Relaxed crystal structures

Eu2BrClF2 (Pmma), relaxed in r2SCAN:
{"group": "Pmma", "cell": {"a": 5.857, "b": 5.859, "c": 7.162}, "sites": [["Eu", "2e", 0.25, 0, 0.2007], ["Eu", "2f", 0.25, 0.5, 0.807], ["Cl", "2e", 0.25, 0, 0.6515], ["Br", "2f", 0.25, 0.5, 0.3571], ["F", "4g", 0, 0.248, 0]]}

Eu2BrClF2 (P4/nmm), relaxed in r2SCAN:
{"group": "P4/nmm", "origin": 2, "cell": {"a": 4.134, "c": 14.408}, "sites": [["Eu", "2c", 0.25, 0.25, 0.1413], ["Eu", "2c", 0.25, 0.25, 0.6626], ["Cl", "2c", 0.25, 0.25, 0.9301], ["Br", "2c", 0.25, 0.25, 0.4221], ["F", "4f", 0.75, 0.25, 0.2392]]}

Eu2BrClF2 (P21/m), relaxed in r2SCAN:
{"group": "P2_1/m", "cell": {"a": 7.188, "b": 4.076, "c": 8.607, "beta": 90.63}, "sites": [["Eu", "2e", 0.2907, 0.25, 0.0862], ["Eu", "2e", 0.802, 0.25, 0.3928], ["F", "2e", 0.1294, 0.25, 0.4616], ["F", "2e", 0.6346, 0.25, 0.0557], ["Cl", "2e", 0.0148, 0.25, 0.8252], ["Br", "2e", 0.5278, 0.25, 0.6789]]}
